Relaxed structures from a DFT study of the recoil ejection of F from the surface of Si(111), with one H on each top Si atom, then modified (added HF: 0.9 per nm²)

They can include metastable forms, forms that only their symmetry keeps from distorting, and reference structures, such as a clean host or a free molecule. Many lattices were held, and may come from another functional. Learned potentials proposed many of the starting structures, and made any amorphous part.

A slab (1 F, 19 H and 54 Si atoms), relaxed in r2SCAN with the first 27 atoms held:
74
Lattice="11.531 0 0 -5.7655 9.9861 0 0 0 24.8" pbc="T T F"
H 1.922 1.11 2
H 5.765 1.11 2
H 9.609 1.11 2
H 0 4.438 2
H 3.844 4.438 2
H 7.687 4.438 2
H -1.922 7.767 2
H 1.922 7.767 2
H 5.766 7.767 2
Si 1.922 1.11 3.496
Si 5.765 1.11 3.496
Si 9.609 1.11 3.496
Si 0 4.438 3.496
Si 3.844 4.438 3.496
Si 7.687 4.438 3.496
Si -1.922 7.767 3.496
Si 1.922 7.767 3.496
Si 5.766 7.767 3.496
Si 0 0 4.28
Si 3.844 0 4.28
Si 7.687 0 4.28
Si -1.922 3.329 4.28
Si 1.922 3.329 4.28
Si 5.766 3.329 4.28
Si -3.844 6.657 4.28
Si 0 6.657 4.28
Si 3.844 6.657 4.28
Si 0.001 0.002 6.635
Si 3.843 0.003 6.63
Si 7.685 0.002 6.635
Si 1.922 3.33 6.63
Si 5.763 3.329 6.629
Si 9.608 3.314 6.622
Si 0.013 6.667 6.622
Si 3.843 6.657 6.635
Si 7.673 6.667 6.622
Si -1.922 5.549 7.332
Si 0.001 2.226 7.421
Si 3.843 2.22 7.422
Si 7.686 2.225 7.422
Si 1.918 5.545 7.421
Si 5.769 5.546 7.422
Si -3.839 8.876 7.422
Si -0.005 8.877 7.421
Si 3.843 8.878 7.419
H -1.923 5.55 8.836
Si -0.013 2.234 9.771
Si 3.843 2.221 9.773
Si 7.699 2.234 9.771
Si 1.904 5.554 9.771
Si 5.782 5.554 9.771
Si -3.839 8.862 9.771
Si -0.006 8.862 9.771
Si 3.843 8.879 9.77
Si 1.912 1.106 10.516
Si 5.773 1.106 10.516
Si 9.608 1.11 10.533
Si 3.843 4.45 10.515
Si 1.923 7.77 10.533
Si 5.763 7.77 10.533
Si 0.104 4.38 10.732
Si 7.582 4.38 10.733
Si -1.923 7.89 10.733
Si -1.923 5.55 11.181
H 1.903 1.101 12.008
H 5.782 1.101 12.008
H 9.609 1.113 12.027
H 3.843 4.461 12.008
H 1.92 7.769 12.027
H 5.765 7.769 12.027
H 0.573 4.109 12.127
H 7.113 4.109 12.127
H -1.922 8.431 12.127
F -1.924 5.55 12.814
